Relaxed structures from a DFT study of Ca substituting for Al at the (01-12) twin boundary in corundum Al2O3

They can include metastable forms and reference structures, such as a clean host or a free molecule. Learned potentials proposed many of the starting structures, and made any amorphous part.

A periodic cell (108 Al and 162 O atoms), relaxed in r2SCAN:
270
Lattice="14.2785 0 0 -7.1392 12.3655 0 0 0 12.9954" pbc="T T T"
Al -0.001 2.748 0.242
Al 4.759 2.748 0.242
Al 9.518 2.748 0.242
Al -2.381 6.87 0.242
Al 2.379 6.87 0.242
Al 7.139 6.87 0.242
Al -4.76 10.992 0.242
Al -0.001 10.992 0.242
Al 4.759 10.992 0.242
O 3.108 0.111 1.083
O 7.868 0.111 1.083
O 12.627 0.111 1.083
O 0.921 1.374 1.083
O 5.68 1.374 1.083
O 10.44 1.374 1.083
O 3.108 2.637 1.083
O 7.868 2.637 1.083
O 12.627 2.637 1.083
O 0.728 4.233 1.083
O 5.488 4.233 1.083
O 10.247 4.233 1.083
O -1.459 5.496 1.083
O 3.301 5.496 1.083
O 8.06 5.496 1.083
O 0.728 6.759 1.083
O 5.488 6.758 1.083
O 10.247 6.759 1.083
O -1.651 8.355 1.083
O 3.108 8.355 1.083
O 7.868 8.355 1.083
O -3.838 9.618 1.083
O 0.921 9.618 1.083
O 5.68 9.618 1.083
O -1.651 10.88 1.083
O 3.108 10.88 1.083
O 7.868 10.88 1.083
Al -0.001 0 1.924
Al 4.759 0 1.924
Al 9.518 0 1.924
Al -2.381 4.122 1.924
Al 2.379 4.122 1.924
Al 7.139 4.122 1.924
Al -4.76 8.244 1.924
Al -0.001 8.244 1.924
Al 4.759 8.244 1.924
Al 2.379 1.374 2.408
Al 7.139 1.374 2.408
Al 11.898 1.374 2.408
Al -0.001 5.496 2.408
Al 4.759 5.496 2.408
Al 9.518 5.496 2.408
Al -2.38 9.618 2.408
Al 2.379 9.618 2.408
Al 7.139 9.618 2.408
O 1.457 0 3.249
O 6.217 0 3.249
O 10.976 0 3.249
O -0.73 1.263 3.249
O 4.03 1.263 3.249
O 8.789 1.263 3.249
O 1.65 2.859 3.249
O 6.41 2.859 3.249
O 11.169 2.859 3.249
O -0.922 4.122 3.249
O 3.837 4.122 3.249
O 8.597 4.122 3.249
O -3.109 5.385 3.249
O 1.65 5.385 3.249
O 6.41 5.385 3.249
O -0.73 6.981 3.249
O 4.03 6.981 3.249
O 8.789 6.981 3.249
O -3.302 8.244 3.249
O 1.457 8.244 3.249
O 6.217 8.244 3.249
O -5.489 9.506 3.249
O -0.73 9.507 3.249
O 4.03 9.507 3.249
O -3.11 11.103 3.249
O 1.65 11.103 3.249
O 6.41 11.103 3.249
Al -0.001 2.748 4.09
Al 4.759 2.748 4.09
Al 9.518 2.748 4.09
Al -2.38 6.87 4.09
Al 2.379 6.87 4.09
Al 7.139 6.87 4.09
Al -4.76 10.992 4.09
Al -0.001 10.992 4.09
Al 4.759 10.992 4.09
Al -0.001 0 4.574
Al 4.759 0 4.574
Al 9.518 0 4.574
Al -2.38 4.122 4.574
Al 2.379 4.122 4.574
Al 7.139 4.122 4.574
Al -4.76 8.244 4.574
Al -0.001 8.244 4.574
Al 4.759 8.244 4.574
O 0.728 1.485 5.415
O 5.488 1.485 5.415
O 10.247 1.485 5.415
O -1.459 2.748 5.415
O 3.301 2.748 5.415
O 8.06 2.748 5.415
O 0.728 4.011 5.415
O 5.488 4.011 5.415
O 10.247 4.011 5.415
O -1.651 5.607 5.415
O 3.108 5.607 5.415
O 7.868 5.607 5.415
O -3.838 6.87 5.415
O 0.921 6.87 5.415
O 5.681 6.87 5.415
O -1.651 8.133 5.415
O 3.108 8.133 5.415
O 7.868 8.133 5.415
O -4.031 9.729 5.415
O 0.728 9.729 5.415
O 5.488 9.729 5.415
O -6.218 10.992 5.415
O -1.459 10.992 5.415
O 3.301 10.992 5.415
O -4.031 12.254 5.415
O 0.728 12.254 5.415
O 5.488 12.254 5.415
Al 2.379 1.374 6.256
Al 7.139 1.374 6.256
Al 11.898 1.374 6.256
Al -0.001 5.496 6.256
Al 4.759 5.496 6.256
Al 9.518 5.496 6.256
Al -2.38 9.618 6.256
Al 2.379 9.618 6.256
Al 7.139 9.618 6.256
Al -0.001 2.748 6.74
Al 4.759 2.748 6.74
Al 9.518 2.748 6.74
Al -2.38 6.87 6.74
Al 2.379 6.87 6.74
Al 7.139 6.87 6.74
Al -4.76 10.992 6.74
Al -0.001 10.992 6.74
Al 4.759 10.992 6.74
O 1.65 0.111 7.581
O 6.41 0.111 7.581
O 11.169 0.111 7.581
O 3.837 1.374 7.581
O 8.597 1.374 7.581
O 13.356 1.374 7.581
O 1.65 2.637 7.581
O 6.41 2.637 7.581
O 11.169 2.637 7.581
O -0.73 4.233 7.581
O 4.03 4.233 7.581
O 8.789 4.233 7.581
O 1.457 5.496 7.581
O 6.217 5.496 7.581
O 10.976 5.496 7.581
O -0.73 6.759 7.581
O 4.03 6.759 7.581
O 8.789 6.759 7.581
O -3.11 8.355 7.581
O 1.65 8.355 7.581
O 6.41 8.355 7.581
O -0.922 9.618 7.581
O 3.837 9.618 7.581
O 8.597 9.618 7.581
O -3.11 10.88 7.581
O 1.65 10.88 7.581
O 6.41 10.88 7.581
Al -0.001 0 8.422
Al 4.759 0 8.422
Al 9.518 0 8.422
Al -2.38 4.122 8.422
Al 2.379 4.122 8.422
Al 7.139 4.122 8.422
Al -4.76 8.244 8.422
Al -0.001 8.244 8.422
Al 4.759 8.244 8.422
Al 2.379 1.374 8.906
Al 7.139 1.374 8.906
Al 11.898 1.374 8.906
Al -0.001 5.496 8.906
Al 4.759 5.496 8.906
Al 9.518 5.496 8.906
Al -2.38 9.618 8.906
Al 2.379 9.618 8.906
Al 7.139 9.618 8.906
O 3.301 0 9.747
O 8.06 0 9.747
O 12.82 0 9.747
O 0.728 1.263 9.747
O 5.488 1.263 9.747
O 10.247 1.263 9.747
O -1.651 2.859 9.747
O 3.108 2.859 9.747
O 7.868 2.859 9.747
O 0.921 4.122 9.747
O 5.68 4.122 9.747
O 10.44 4.122 9.747
O -1.651 5.385 9.747
O 3.108 5.385 9.747
O 7.868 5.385 9.747
O -4.031 6.981 9.747
O 0.728 6.981 9.747
O 5.488 6.981 9.747
O -1.459 8.244 9.747
O 3.301 8.244 9.747
O 8.06 8.244 9.747
O -4.031 9.506 9.747
O 0.728 9.506 9.747
O 5.488 9.506 9.747
O -6.411 11.103 9.747
O -1.651 11.103 9.747
O 3.108 11.103 9.747
Al -0.001 2.748 10.588
Al 4.759 2.748 10.588
Al 9.518 2.748 10.588
Al -2.38 6.87 10.588
Al 2.379 6.87 10.588
Al 7.139 6.87 10.588
Al -4.76 10.992 10.588
Al -0.001 10.992 10.588
Al 4.759 10.992 10.588
Al -0.001 0 11.072
Al 4.759 0 11.072
Al 9.518 0 11.072
Al -2.38 4.122 11.072
Al 2.379 4.122 11.072
Al 7.139 4.122 11.072
Al -4.76 8.244 11.072
Al -0.001 8.244 11.072
Al 4.759 8.244 11.072
O -0.73 1.485 11.913
O 4.03 1.485 11.913
O 8.789 1.485 11.913
O 1.457 2.748 11.913
O 6.217 2.748 11.913
O 10.976 2.748 11.913
O -0.73 4.011 11.913
O 4.03 4.011 11.913
O 8.789 4.011 11.913
O -3.109 5.607 11.913
O 1.65 5.607 11.913
O 6.41 5.607 11.913
O -0.922 6.87 11.913
O 3.837 6.87 11.913
O 8.597 6.87 11.912
O -3.109 8.133 11.913
O 1.65 8.133 11.913
O 6.41 8.132 11.913
O -5.489 9.729 11.913
O -0.73 9.729 11.913
O 4.03 9.729 11.913
O -3.302 10.992 11.913
O 1.457 10.992 11.913
O 6.217 10.992 11.913
O -5.489 12.254 11.913
O -0.73 12.254 11.913
O 4.03 12.255 11.913
Al 2.379 1.374 12.754
Al 7.139 1.374 12.754
Al 11.898 1.374 12.754
Al -0.001 5.496 12.754
Al 4.759 5.496 12.754
Al 9.518 5.496 12.754
Al -2.38 9.618 12.754
Al 2.379 9.618 12.754
Al 7.139 9.618 12.754

A periodic cell (107 Al, 1 Ca and 162 O atoms, charge -1), relaxed in r2SCAN:
270
Lattice="14.2785 0 0 -7.1392 12.3655 0 0 0 12.9954" pbc="T T T"
Al 0.004 2.805 0.23
Al 4.794 2.763 0.244
Al 9.486 2.771 0.244
Al 7.133 6.83 0.244
Al -2.379 6.864 0.243
Al 2.382 6.874 0.243
Al -4.714 10.957 0.23
Al -0.007 10.992 0.243
Al 4.705 10.967 0.23
O 12.302 0.126 1.04
O 1.096 1.646 1.041
O 8.015 10.592 1.04
O 3.103 0.109 1.089
O 7.859 0.109 1.08
O 5.686 1.366 1.08
O 10.345 1.437 1.101
O 7.843 2.642 1.08
O 12.63 2.633 1.089
O 3.21 2.685 1.1
O 5.504 4.25 1.08
O 10.25 4.241 1.08
O 0.736 4.283 1.075
O -1.459 5.497 1.083
O 3.302 5.502 1.08
O 8.066 5.472 1.08
O 0.73 6.775 1.078
O 5.478 6.756 1.08
O 10.251 6.753 1.08
O 7.858 8.241 1.1
O -1.639 8.343 1.078
O 3.105 8.354 1.083
O -3.799 9.584 1.075
O 0.904 9.611 1.078
O 5.68 9.621 1.089
O -1.651 10.878 1.083
O 3.059 10.861 1.075
Ca 14.276 0 1.654
Al 4.752 -0.001 1.928
Al 9.512 0.01 1.919
Al 2.39 4.12 1.919
Al 7.138 4.121 1.932
Al 11.901 4.116 1.928
Al -0.002 8.243 1.925
Al 4.761 8.249 1.928
Al 9.511 8.233 1.919
Al 2.388 1.394 2.429
Al 7.131 1.373 2.408
Al 11.874 1.371 2.429
Al 0.004 5.498 2.408
Al 4.761 5.501 2.408
Al 9.521 5.49 2.408
Al -2.382 9.611 2.408
Al 2.373 9.621 2.408
Al 7.151 9.598 2.429
O 1.653 5.397 3.249
O -0.727 6.98 3.25
O -3.294 8.233 3.249
O 1.455 8.246 3.25
O -0.732 9.503 3.25
O 1.636 11.099 3.249
O 1.54 0.044 3.344
O 4.047 1.268 3.256
O 8.769 1.262 3.263
O 13.467 1.313 3.345
O 1.66 2.887 3.267
O 6.407 2.861 3.252
O 11.154 2.872 3.257
O -0.923 4.132 3.254
O 3.846 4.138 3.263
O 8.594 4.119 3.252
O -3.11 5.385 3.251
O 6.412 5.384 3.252
O 4.027 6.981 3.251
O 8.798 6.964 3.263
O 6.212 8.224 3.256
O -5.471 9.483 3.267
O 4.019 9.501 3.254
O 6.405 11.008 3.344
O -3.101 11.097 3.254
O -0.923 12.364 3.251
O 3.806 12.36 3.267
Al -0.012 2.747 4.102
Al 9.511 2.745 4.093
Al 4.759 2.754 4.092
Al -2.379 6.867 4.089
Al 2.379 6.872 4.089
Al 7.143 6.865 4.092
Al -4.756 11 4.102
Al -0.005 10.99 4.089
Al 4.763 10.982 4.102
Al 14.277 -0.001 4.506
Al 4.76 0.002 4.578
Al 2.376 4.124 4.573
Al 7.138 4.121 4.577
Al 11.893 4.121 4.578
Al -4.757 8.244 4.573
Al -0.002 8.243 4.572
Al 4.76 8.24 4.578
Al 2.377 12.361 4.573
O 0.719 1.493 5.433
O 5.492 1.487 5.42
O 10.244 1.486 5.421
O 3.302 2.749 5.421
O 8.057 2.75 5.42
O 0.727 4.019 5.421
O 5.49 4.01 5.42
O 10.242 4.013 5.42
O -1.653 5.611 5.417
O 3.107 5.608 5.419
O 7.866 5.604 5.42
O -3.837 6.869 5.419
O 0.919 6.872 5.415
O 5.68 6.864 5.42
O -1.649 8.132 5.415
O 3.104 8.129 5.417
O 7.867 8.129 5.421
O -4.024 9.723 5.421
O 0.726 9.726 5.415
O -6.207 10.994 5.433
O -1.456 10.99 5.417
O 3.292 10.986 5.421
O 5.483 12.242 5.433
O 0.726 12.252 5.419
O -1.471 2.776 5.453
O 5.468 9.705 5.453
O -4.002 12.249 5.453
Al 2.37 1.369 6.251
Al 7.139 1.374 6.256
Al 11.905 1.368 6.251
Al -0.001 5.496 6.254
Al 4.758 5.494 6.256
Al 9.517 5.496 6.256
Al -2.381 9.616 6.254
Al 2.377 9.617 6.254
Al 7.138 9.626 6.251
Al -0.004 2.745 6.741
Al 4.755 2.744 6.741
Al 9.522 2.746 6.741
Al -2.381 6.867 6.736
Al 2.38 6.87 6.736
Al 7.136 6.873 6.741
Al -4.762 10.994 6.741
Al -0.003 10.992 6.736
Al 4.761 10.99 6.741
O 1.651 0.112 7.594
O 6.406 0.11 7.581
O 11.167 0.109 7.585
O 3.837 1.375 7.59
O 8.592 1.373 7.579
O 13.353 1.374 7.594
O 1.649 2.638 7.585
O 6.407 2.636 7.583
O 11.166 2.636 7.59
O -0.728 4.237 7.588
O 4.03 4.236 7.579
O 8.789 4.231 7.583
O 1.459 5.501 7.577
O 6.217 5.496 7.583
O 10.977 5.493 7.581
O -0.731 6.759 7.579
O 4.03 6.76 7.581
O 8.791 6.755 7.579
O -3.107 8.35 7.577
O 1.648 8.354 7.579
O 6.41 8.352 7.59
O -0.922 9.616 7.579
O 3.831 9.617 7.588
O 8.597 9.617 7.585
O -3.108 10.875 7.588
O 1.643 10.879 7.577
O 6.409 10.877 7.594
Al 14.277 -0.001 8.426
Al -2.379 4.12 8.422
Al 2.377 4.123 8.414
Al 7.138 4.121 8.42
Al -4.759 8.243 8.414
Al -0.002 8.243 8.418
Al 4.758 8.246 8.422
Al -2.384 12.363 8.422
Al 2.378 12.363 8.414
Al 2.379 1.375 8.906
Al 7.134 1.374 8.903
Al 11.896 1.373 8.906
Al -0.001 5.497 8.9
Al 4.76 5.498 8.903
Al 9.519 5.492 8.903
Al -2.38 9.616 8.9
Al 2.376 9.616 8.9
Al 7.138 9.616 8.906
O 5.486 1.262 9.746
O 10.236 1.266 9.734
O 3.116 2.866 9.734
O 7.865 2.86 9.743
O 0.922 4.132 9.732
O 5.681 4.122 9.743
O 10.44 4.121 9.746
O -1.651 5.383 9.745
O 3.109 5.392 9.741
O 7.867 5.382 9.743
O -4.026 6.974 9.741
O 0.729 6.983 9.742
O 5.487 6.981 9.746
O -1.458 8.241 9.742
O 3.3 8.245 9.745
O 8.062 8.232 9.734
O -4.023 9.499 9.732
O 0.724 9.506 9.742
O -1.654 11.101 9.745
O 3.096 11.098 9.732
O 0.912 12.362 9.741
O 12.82 0.001 9.754
O 0.729 1.26 9.754
O -1.647 2.856 9.757
O 5.487 9.512 9.757
O 7.864 11.102 9.754
O -3.844 12.362 9.757
Al 4.757 2.75 10.586
Al 9.516 2.745 10.586
Al 0.015 2.753 10.586
Al -2.376 6.865 10.586
Al 2.379 6.876 10.586
Al 7.14 6.869 10.586
Al -4.765 10.973 10.587
Al -0.008 10.988 10.586
Al 4.745 11.003 10.587
Al 4.753 0 11.071
Al 9.496 0 11.054
Al 14.277 -0.001 11.082
Al 2.39 4.14 11.054
Al 7.138 4.121 11.067
Al 11.899 4.117 11.071
Al -0.002 8.243 11.064
Al 4.761 8.246 11.071
Al 9.528 8.224 11.054
O 4.038 1.492 11.906
O 8.772 1.488 11.898
O 6.22 2.748 11.91
O 1.472 2.781 11.858
O 10.964 2.751 11.906
O -0.727 4.022 11.911
O 4.04 4.023 11.898
O 8.785 4.013 11.91
O -3.105 5.603 11.91
O 1.654 5.62 11.904
O 6.407 5.602 11.91
O -0.919 6.87 11.906
O 3.837 6.875 11.91
O 8.601 6.853 11.898
O -3.101 8.121 11.904
O 1.646 8.135 11.906
O 6.411 8.12 11.906
O -5.469 9.698 11.858
O -0.732 9.724 11.906
O 4.016 9.726 11.911
O -3.295 10.982 11.911
O 1.442 10.989 11.904
O -0.737 12.251 11.91
O 3.992 12.25 11.858
O -0.727 1.475 11.953
O 6.223 10.999 11.953
O -5.5 12.256 11.953
Al 2.401 1.428 12.758
Al 7.136 1.367 12.754
Al 11.839 1.365 12.758
Al 0.007 5.515 12.755
Al 4.753 5.5 12.754
Al 9.524 5.497 12.754
Al -2.368 9.599 12.755
Al 2.356 9.615 12.755
Al 7.174 9.571 12.758

A periodic cell (159 Al, 1 Ca and 240 O atoms, charge -1), relaxed in r2SCAN:
400
Lattice="9.519 5.1299 0 0 10.2597 0 0 0 34.7817" pbc="T T T"
O 0.493 3.769 0.623
O 5.256 3.768 0.63
O 4.261 6.331 0.631
O 9.016 6.329 0.626
O 0.495 8.892 0.625
O 5.256 8.892 0.628
O 4.264 11.454 0.624
O 9.015 11.466 0.626
Al 3.547 3.127 0.989
Al 1.204 5.696 0.989
Al 5.966 5.687 0.99
Al 3.551 8.244 0.983
Al 8.305 8.253 0.986
Al 1.205 10.817 0.985
Al 5.972 10.815 0.988
Al 8.31 13.382 0.988
O 2.128 2.024 1.708
O 2.627 4.592 1.715
O 7.385 4.583 1.728
O 2.131 7.147 1.729
O 6.885 7.15 1.723
O 2.625 9.703 1.704
O 7.389 9.714 1.724
O 6.889 12.28 1.729
Al 1.176 3.446 2.416
Al 5.944 3.44 2.442
Al 3.573 6.002 2.443
Al 8.333 6.005 2.434
Al 1.189 8.57 2.437
Al 5.942 8.57 2.439
Al 3.581 11.114 2.408
Al 8.329 11.136 2.438
O 4.298 2.655 2.754
O 0.455 5.235 2.753
O 5.217 5.216 2.775
O 4.298 7.783 2.766
O 9.051 7.793 2.752
O 0.46 10.349 2.755
O 5.231 10.35 2.759
O 9.059 12.918 2.763
O 2.851 11.15 4.05
O 1.903 3.559 4.081
O 2.846 6.084 4.138
O 7.589 6.1 4.111
O 1.919 8.637 4.128
O 6.677 8.655 4.129
O 7.602 11.218 4.132
O 6.689 13.781 4.131
Al 3.535 2.724 4.457
Al 1.2 5.309 4.48
Al 5.958 5.32 4.502
Al 3.567 7.874 4.495
Al 8.314 7.878 4.479
Al 1.204 10.444 4.481
Al 5.949 10.443 4.5
Al 8.349 13.005 4.49
O 0.236 1.63 5.158
O 4.486 4.173 5.221
O 0.29 6.755 5.19
O 5.025 6.758 5.197
O 4.497 9.315 5.185
O 9.248 9.33 5.186
O 5.03 11.893 5.199
O 9.257 14.46 5.179
Al 1.145 3.078 5.89
Al 3.573 5.64 5.934
Al 8.35 5.658 5.91
Al 1.191 8.213 5.928
Al 5.948 8.204 5.927
Al 3.562 10.753 5.918
Al 8.338 10.778 5.927
Al 6.004 13.339 5.895
O 2.699 2.199 6.007
O 6.712 4.92 6.237
O 1.933 4.844 6.297
O 2.845 7.433 6.274
O 7.608 7.454 6.266
O 1.907 9.984 6.261
O 6.685 10 6.269
O 7.649 12.567 6.252
O 0.466 3.17 7.629
O 5.54 3.215 7.615
O 4.294 5.687 7.641
O 9.066 5.75 7.621
O 5.226 8.249 7.627
O 0.455 8.314 7.626
O 4.306 10.742 7.596
O 9.06 10.872 7.628
Ca 3.564 2.636 7.844
Al 1.17 4.995 8.036
Al 6.008 4.959 7.98
Al 3.551 7.547 7.995
Al 8.334 7.529 7.986
Al 1.192 10.102 7.997
Al 5.94 10.079 7.982
Al 8.333 12.673 7.996
O 6.881 6.413 8.707
O 2.1 6.476 8.699
O 2.641 8.989 8.71
O 7.397 8.971 8.692
O 6.889 11.527 8.706
O 2.031 1.238 8.79
O 7.489 14.128 8.764
O 2.47 4.033 8.913
Al 1.18 2.731 9.445
Al 8.352 5.307 9.441
Al 1.184 7.888 9.425
Al 5.948 7.859 9.411
Al 8.29 10.431 9.426
Al 3.569 10.491 9.377
Al 5.971 12.979 9.422
Al 3.562 5.341 9.455
O 0.354 4.53 9.826
O 5.212 4.518 9.776
O 4.297 7.09 9.785
O 9.044 7.091 9.788
O 0.453 9.64 9.8
O 5.217 9.637 9.77
O 9.062 12.219 9.783
O 4.378 12.172 9.867
O 7.596 5.392 11.143
O 6.672 7.949 11.13
O 1.915 7.956 11.142
O 2.851 10.512 11.146
O 7.576 10.524 11.142
O 6.687 13.085 11.143
O 1.906 2.821 11.16
O 2.831 5.417 11.166
Al 3.578 2.043 11.483
Al 1.174 4.622 11.474
Al 5.944 4.61 11.475
Al 3.563 7.192 11.493
Al 8.322 7.186 11.487
Al 5.93 9.748 11.471
Al 1.201 9.755 11.48
Al 8.333 12.314 11.479
O 0.265 0.931 12.21
O 4.488 3.498 12.215
O 0.259 6.064 12.214
O 5.027 6.061 12.208
O 4.489 8.623 12.211
O 9.238 8.623 12.224
O 5.033 11.177 12.248
O 9.25 13.755 12.214
Al 1.191 2.384 12.903
Al 3.56 4.949 12.904
Al 8.325 4.944 12.899
Al 1.187 7.514 12.904
Al 5.949 7.511 12.901
Al 3.566 10.079 12.904
Al 8.315 10.076 12.902
Al 5.951 12.637 12.904
O 2.836 1.607 13.273
O 1.913 4.177 13.271
O 6.678 4.171 13.267
O 2.836 6.747 13.277
O 7.594 6.735 13.267
O 1.918 9.303 13.27
O 6.676 9.292 13.267
O 7.597 11.866 13.27
O 0.459 2.471 14.631
O 4.294 5.038 14.63
O 9.054 5.037 14.628
O 0.458 7.602 14.631
O 5.218 7.6 14.63
O 4.292 10.162 14.636
O 9.052 10.166 14.63
O 5.218 12.732 14.632
Al 1.18 4.256 14.954
Al 5.941 4.255 14.952
Al 3.571 6.822 14.958
Al 8.331 6.819 14.953
Al 1.182 9.386 14.955
Al 5.94 9.383 14.953
Al 3.571 11.949 14.955
Al 8.331 11.949 14.954
O 2.626 3.11 15.665
O 2.126 5.675 15.666
O 6.886 5.674 15.663
O 2.624 8.24 15.668
O 7.385 8.239 15.664
O 2.126 10.805 15.666
O 6.885 10.804 15.664
O 7.386 13.369 15.664
Al 1.204 2.006 16.4
Al 3.547 4.571 16.4
Al 8.307 4.571 16.399
Al 1.204 7.136 16.401
Al 5.965 7.136 16.4
Al 3.548 9.7 16.401
Al 8.307 9.7 16.399
Al 5.964 12.266 16.399
O 0.495 3.928 16.761
O 5.255 3.929 16.761
O 4.257 6.494 16.761
O 9.016 6.493 16.76
O 0.494 9.059 16.761
O 5.256 9.056 16.762
O 4.257 11.624 16.762
O 9.016 11.623 16.761
O 1.875 1.365 18.064
O 2.877 3.929 18.064
O 1.875 6.495 18.064
O 6.635 6.494 18.063
O 2.877 9.059 18.064
O 7.637 9.059 18.063
O 6.635 11.624 18.063
O 7.637 14.189 18.063
Al 3.586 2.008 18.399
Al 1.167 4.573 18.398
Al 5.926 4.573 18.398
Al 3.586 7.138 18.399
Al 8.345 7.138 18.398
Al 1.167 9.703 18.399
Al 5.926 9.702 18.399
Al 8.345 12.268 18.399
O 0.245 3.115 19.164
O 5.004 3.115 19.163
O 4.508 5.68 19.164
O 9.267 5.68 19.164
O 0.245 8.245 19.164
O 5.004 8.245 19.164
O 4.508 10.81 19.164
O 9.267 10.81 19.164
Al 1.191 1.689 19.849
Al 3.561 4.254 19.849
Al 1.191 6.819 19.849
Al 5.951 6.819 19.849
Al 3.561 9.384 19.849
Al 8.321 9.384 19.849
Al 5.951 11.949 19.849
Al 8.321 14.514 19.849
O 2.835 2.471 20.195
O 1.917 5.036 20.195
O 6.677 5.036 20.195
O 2.835 7.601 20.195
O 7.595 7.601 20.195
O 1.917 10.166 20.195
O 6.677 10.166 20.195
O 7.595 12.731 20.195
O 0.458 1.604 21.555
O 4.295 4.169 21.555
O 0.458 6.734 21.555
O 5.218 6.734 21.555
O 4.295 9.299 21.555
O 9.054 9.299 21.555
O 5.218 11.864 21.555
O 9.054 14.429 21.555
Al 3.567 2.376 21.898
Al 1.186 4.941 21.898
Al 5.945 4.941 21.898
Al 3.567 7.506 21.898
Al 8.326 7.506 21.898
Al 1.186 10.07 21.898
Al 5.946 10.07 21.898
Al 8.326 12.636 21.898
O 2.107 3.494 22.61
O 2.646 6.059 22.61
O 7.405 6.059 22.61
O 2.107 8.624 22.61
O 6.867 8.624 22.61
O 2.646 11.189 22.61
O 7.405 11.189 22.61
O 6.867 13.754 22.61
Al 1.185 2.046 23.317
Al 3.568 4.611 23.317
Al 8.327 4.611 23.317
Al 1.185 7.176 23.317
Al 5.945 7.176 23.317
Al 3.568 9.741 23.317
Al 8.327 9.741 23.317
Al 5.945 12.306 23.317
O 0.459 0.249 23.678
O 4.295 2.814 23.678
O 0.459 5.379 23.678
O 5.218 5.379 23.678
O 4.295 7.944 23.678
O 9.054 7.944 23.678
O 5.218 10.509 23.678
O 9.054 13.074 23.678
O 1.916 1.96 25.021
O 2.838 4.525 25.021
O 7.597 4.525 25.02
O 1.916 7.09 25.02
O 6.675 7.09 25.021
O 2.838 9.655 25.021
O 7.597 9.655 25.021
O 6.675 12.22 25.021
Al 3.566 2.728 25.377
Al 1.187 5.293 25.377
Al 5.946 5.293 25.377
Al 3.566 7.858 25.377
Al 8.326 7.858 25.377
Al 1.187 10.423 25.377
Al 5.946 10.423 25.377
Al 8.326 12.988 25.377
O 0.266 3.847 26.084
O 5.025 3.846 26.084
O 4.488 6.411 26.084
O 9.247 6.412 26.084
O 0.266 8.976 26.084
O 5.025 8.976 26.084
O 4.488 11.541 26.084
O 9.247 11.541 26.084
Al 1.187 2.4 26.792
Al 3.566 4.965 26.792
Al 8.326 4.965 26.792
Al 1.187 7.53 26.792
Al 5.947 7.53 26.792
Al 3.567 10.095 26.792
Al 8.326 10.095 26.792
Al 5.947 12.66 26.792
O 2.838 3.168 27.148
O 1.916 5.733 27.148
O 6.675 5.733 27.148
O 2.838 8.298 27.148
O 7.597 8.298 27.148
O 1.916 10.863 27.148
O 6.675 10.863 27.148
O 7.597 13.428 27.148
O 0.459 2.314 28.491
O 4.295 4.879 28.491
O 9.054 4.879 28.491
O 0.459 7.444 28.49
O 5.219 7.444 28.491
O 4.295 10.009 28.491
O 9.054 10.009 28.49
O 5.218 12.574 28.491
Al 3.568 3.082 28.852
Al 1.186 5.647 28.852
Al 5.945 5.647 28.852
Al 3.568 8.211 28.852
Al 8.328 8.212 28.852
Al 1.186 10.777 28.852
Al 5.945 10.777 28.852
Al 8.327 13.342 28.852
O 2.646 1.634 29.558
O 2.107 4.199 29.559
O 6.867 4.199 29.558
O 2.646 6.764 29.558
O 7.406 6.764 29.558
O 2.107 9.329 29.558
O 6.867 9.329 29.559
O 7.406 11.894 29.558
Al 1.186 2.753 30.27
Al 3.567 5.317 30.271
Al 8.327 5.318 30.27
Al 1.186 7.882 30.269
Al 5.946 7.882 30.27
Al 3.568 10.447 30.27
Al 8.327 10.447 30.27
Al 5.946 13.012 30.271
O 0.459 0.959 30.613
O 4.295 3.524 30.614
O 0.459 6.089 30.613
O 5.218 6.089 30.614
O 4.295 8.653 30.613
O 9.054 8.654 30.613
O 5.219 11.219 30.614
O 9.054 13.784 30.613
O 1.919 2.657 31.973
O 2.836 5.222 31.974
O 7.595 5.222 31.974
O 1.918 7.786 31.972
O 6.678 7.786 31.974
O 2.837 10.351 31.972
O 7.595 10.352 31.974
O 6.678 12.917 31.974
Al 1.193 0.874 32.319
Al 3.563 3.439 32.32
Al 1.193 6.005 32.319
Al 5.951 6.004 32.321
Al 3.562 8.567 32.319
Al 8.321 8.57 32.32
Al 5.952 11.135 32.32
Al 8.321 13.7 32.32
O 0.246 4.579 33.004
O 5.005 4.578 33.007
O 4.509 7.141 33.006
O 9.268 7.144 33.006
O 0.245 9.708 33.004
O 5.006 9.707 33.005
O 4.509 12.273 33.006
O 9.268 12.274 33.004
Al 1.168 3.121 33.769
Al 3.587 5.684 33.772
Al 8.346 5.686 33.77
Al 5.927 8.25 33.771
Al 1.167 8.251 33.769
Al 3.588 10.812 33.768
Al 8.348 10.817 33.77
Al 5.927 13.381 33.772
O 1.877 1.196 34.102
O 2.879 3.764 34.104
O 1.877 6.331 34.106
O 6.636 6.329 34.106
O 2.88 8.889 34.099
O 7.637 8.895 34.105
O 6.637 11.46 34.107
O 7.637 14.025 34.107
